Relaxed surfaces of Ca2CuAg (Amm2)

Miller indices refer to the conventional cell with roughly a = 4.4 Å, b = 4.2 Å, c = 11.0 Å. A slab's termination, or an adsorbate's site, needn't be the most stable one. Unless it was free, the lattice is the bulk crystal's, which may come from another functional.

A (013) slab (4 Ag, 8 Ca and 4 Cu atoms), relaxed in RPBE with the first 8 atoms held:
16
Lattice="4.5448 0 0 0 8.4768 0 0 0 24.5956" pbc="T T F"
Cu 0 3.031 6.507
Ca 0 6.16 6.741
Ca 2.272 0.956 7.086
Ag 2.272 4.127 7.376
Cu 0 8.443 9.069
Ca 0 3.125 9.439
Ca 2.272 6.328 9.86
Ag 2.272 0.997 10.217
Cu 0 5.349 11.873
Ca 0 0.023 12.246
Ca 2.272 3.247 12.663
Ag 2.272 6.415 13.066
Cu 0 2.248 14.621
Ca 0 5.373 14.984
Ca 2.272 0.275 15.341
Ag 2.272 3.311 15.775

A (013) slab with H added as an adsorbate (8 Ag, 16 Ca, 8 Cu and 1 H atoms), relaxed in RPBE with the first 16 atoms held:
33
Lattice="-9.0896 0 0 -4.5448 -8.4768 0 0 0 24.5956" pbc="T T F"
Cu -9.09 -5.446 6.507
Cu -4.545 -5.446 6.507
Ca -9.09 -2.317 6.741
Ca -4.545 -2.317 6.741
Ca -11.362 -7.52 7.086
Ca -6.817 -7.52 7.086
Ag -11.362 -4.35 7.376
Ag -6.817 -4.35 7.376
Cu -9.09 -0.033 9.069
Cu -4.545 -0.033 9.069
Ca -9.09 -5.352 9.439
Ca -4.545 -5.352 9.439
Ca -6.817 -2.149 9.86
Ca -2.272 -2.149 9.86
Ag -11.362 -7.48 10.217
Ag -6.817 -7.48 10.217
Cu -9.09 -3.202 11.917
Cu -4.545 -3.151 11.893
Ca -9.09 -8.464 12.17
Ca -9.09 -0.037 12.327
Ca -11.42 -5.301 12.706
Ca -6.76 -5.301 12.706
Ag -6.794 -2.134 13.087
Ag -2.295 -2.134 13.087
Cu -9.09 -6.236 14.533
Cu -4.545 -6.392 14.758
Ca -9.09 -3.157 15
Ca -4.545 -3.145 15.111
Ca -11.068 -8.371 15.442
Ca -7.111 -8.371 15.442
Ag -11.341 -5.298 15.804
Ag -6.838 -5.298 15.804
H -4.545 -1.035 16.136

A (013) slab with H added as an adsorbate (8 Ag, 16 Ca, 8 Cu and 1 H atoms), relaxed in RPBE with the first 16 atoms held:
33
Lattice="-9.0896 0 0 -4.5448 -8.4768 0 0 0 24.5956" pbc="T T F"
Ag -11.362 -5.213 6.32
Ag -6.817 -5.213 6.32
Ca -11.362 -8.255 6.773
Ca -6.817 -8.255 6.773
Ca -9.09 -3.148 7.112
Ca -4.545 -3.148 7.112
Cu -9.09 -6.276 7.471
Cu -4.545 -6.276 7.471
Ag -6.817 -2.13 9.069
Ag -2.272 -2.13 9.069
Ca -11.362 -5.277 9.426
Ca -6.817 -5.277 9.426
Ca -9.09 -0.003 9.847
Ca -4.545 -0.003 9.847
Cu -9.09 -3.161 10.217
Cu -4.545 -3.161 10.217
Ag -11.362 -7.515 11.906
Ag -6.817 -7.438 11.911
Ca -6.817 -2.186 12.173
Ca -2.272 -2.108 12.321
Ca -9.163 -5.332 12.662
Ca -4.472 -5.332 12.662
Cu -9.077 -0.031 13.111
Cu -4.557 -0.031 13.111
Ag -6.817 -4.425 14.582
Ag -2.272 -4.204 14.87
Ca -6.817 -7.533 15.032
Ca -11.362 -7.497 15.106
Ca -8.825 -2.219 15.451
Ca -4.81 -2.219 15.451
Cu -9.077 -5.371 15.608
Cu -4.557 -5.371 15.608
H -6.817 -1.112 16.145

A (013) slab with H added as an adsorbate (8 Ag, 16 Ca, 8 Cu and 1 H atoms), relaxed in RPBE with the first 16 atoms held:
33
Lattice="-9.0896 0 0 -4.5448 -8.4768 0 0 0 24.5956" pbc="T T F"
Ag -11.362 -5.213 6.32
Ag -6.817 -5.213 6.32
Ca -11.362 -8.255 6.773
Ca -6.817 -8.255 6.773
Ca -9.09 -3.148 7.112
Ca -4.545 -3.148 7.112
Cu -9.09 -6.276 7.471
Cu -4.545 -6.276 7.471
Ag -6.817 -2.13 9.069
Ag -2.272 -2.13 9.069
Ca -11.362 -5.277 9.426
Ca -6.817 -5.277 9.426
Ca -9.09 -0.003 9.847
Ca -4.545 -0.003 9.847
Cu -9.09 -3.161 10.217
Cu -4.545 -3.161 10.217
Ag -11.364 -7.514 11.9
Ag -6.816 -7.514 11.9
Ca -6.806 -2.175 12.26
Ca -2.284 -2.175 12.26
Ca -9.09 -5.409 12.642
Ca -4.545 -5.375 12.61
Cu -9.09 -0.147 13.029
Cu -4.545 -0.088 13.159
Ag -11.393 -4.425 14.691
Ag -6.787 -4.425 14.691
Ca -11.443 -7.6 15.085
Ca -6.737 -7.6 15.085
Ca -9.09 -2.421 15.365
Ca -4.545 -2.445 15.404
Cu -4.545 -5.633 15.636
Cu -9.09 -5.52 15.557
H -4.545 -7.239 16.131

A (013) slab (8 Ag, 16 Ca and 8 Cu atoms), relaxed in RPBE with the first 16 atoms held:
32
Lattice="-9.0896 0 0 -4.5448 -8.4768 0 0 0 24.5956" pbc="T T F"
Cu -9.09 -5.446 6.507
Cu -4.545 -5.446 6.507
Ca -9.09 -2.317 6.741
Ca -4.545 -2.317 6.741
Ca -11.362 -7.52 7.086
Ca -6.817 -7.52 7.086
Ag -11.362 -4.35 7.376
Ag -6.817 -4.35 7.376
Cu -9.09 -0.033 9.069
Cu -4.545 -0.033 9.069
Ca -9.09 -5.352 9.439
Ca -4.545 -5.352 9.439
Ca -6.817 -2.149 9.86
Ca -2.272 -2.149 9.86
Ag -11.362 -7.48 10.217
Ag -6.817 -7.48 10.217
Cu -9.09 -3.153 11.869
Cu -4.545 -3.154 11.872
Ca -4.545 -8.475 12.252
Ca -4.545 -0.004 12.268
Ca -11.36 -5.26 12.683
Ca -6.819 -5.26 12.683
Ag -6.821 -2.093 13.085
Ag -2.268 -2.093 13.085
Cu -9.09 -6.287 14.649
Cu -4.545 -6.258 14.642
Ca -9.09 -3.155 14.999
Ca -4.545 -3.14 15.003
Ca -11.392 -8.262 15.387
Ca -6.787 -8.262 15.387
Ag -11.357 -5.225 15.805
Ag -6.822 -5.225 15.805
